Relaxed structures: Pm-3m CoGa(110) on Fm-3m Au(110)

1 cell of CoGa(110) on 1 of Au(110), with [001] along [1-10]; the film is strained by +2.5% and +2.5% in the plane and −1.8% along its normal. The learned potential PET-MAD placed the film on the substrate, for up to three pairs of terminations. DFT then relaxed up to 6 Å on each side of the interface, with the rest of the substrate held and the rest of the film rigid, and the same atoms of each slab alone.

The interface (8 Au, 6 Co and 6 Ga atoms), relaxed in r2SCAN+rVV10:
20
Lattice="2.9074 0 0 0 4.1116 0 0 0 35.84" pbc="T T F"
Au 1.46 2.052 6.871
Au 0.004 4.108 8.13
Au 1.458 2.054 9.714
Au 0.002 0.001 11.128
Au 1.453 2.061 12.586
Au 2.904 0.009 14.047
Au 1.448 2.067 15.49
Au 2.9 0.01 16.916
Ga 2.9 2.121 18.867
Co 1.447 0.075 19.106
Ga 2.9 0.066 20.988
Co 1.446 2.123 20.973
Ga 2.9 2.122 22.927
Co 1.446 0.066 22.951
Ga 2.9 0.067 24.917
Co 1.446 2.123 24.9
Co 1.445 0.064 26.842
Ga 2.899 2.121 26.878
Co 1.446 2.123 28.737
Ga 2.897 0.068 28.983

The strained slab of Pm-3m CoGa(110) alone (6 Co and 6 Ga atoms), relaxed in r2SCAN+rVV10:
12
Lattice="2.9074 0 0 0 4.1116 0 0 0 24" pbc="T T F"
Ga 2.899 2.131 6.935
Co 1.446 0.075 7.171
Ga 2.899 0.074 9.039
Co 1.446 2.13 9.072
Co 1.446 0.074 11.02
Ga 2.899 2.13 11.003
Ga 2.899 0.075 12.987
Co 1.446 2.131 12.97
Co 1.445 0.072 14.912
Ga 2.899 2.129 14.948
Co 1.445 2.131 16.807
Ga 2.897 0.076 17.053
